Relaxed surfaces of InRh2P2 (I4/mmm)

Miller indices refer to the conventional cell with roughly a = 3.9 Å, c = 11.7 Å. A slab's termination, or an adsorbate's site, needn't be the most stable one. Unless it was free, the lattice is the bulk crystal's, which may come from another functional.

A (001) slab (4 In, 8 P and 8 Rh atoms), relaxed in r2SCAN+rVV10:
20
Lattice="3.8586 0 0 0 7.7173 0 0 0 27.2195" pbc="T T F"
In 0 0 7.672
P 1.929 1.962 9.112
P 1.929 5.755 9.112
Rh 1.929 0 10.398
Rh 0 1.925 10.399
Rh 1.929 3.859 10.419
Rh 0 5.792 10.399
P 0 0 11.705
P 0 3.859 11.724
In 1.929 1.948 13.61
In 1.929 5.769 13.61
P 0 0 15.514
P 0 3.859 15.496
Rh 1.929 0 16.821
Rh 0 1.925 16.821
Rh 1.929 3.859 16.801
Rh 0 5.792 16.821
P 1.929 1.962 18.107
P 1.929 5.755 18.107
In 0 0 19.548

A (001) slab (2 In, 4 P and 4 Rh atoms), relaxed in r2SCAN+rVV10 with the first 4 atoms held:
10
Lattice="3.8586 0 0 0 3.8586 0 0 0 25.2941" pbc="T T F"
In 0 0 11.684
P 1.929 1.929 13.61
Rh 1.929 0 14.904
Rh 0 1.929 14.904
P 0 0 7.251
Rh 1.929 0 8.517
Rh 0 1.929 8.517
P 1.929 1.929 9.812
P 0 0 16.24
In 1.929 1.929 17.666
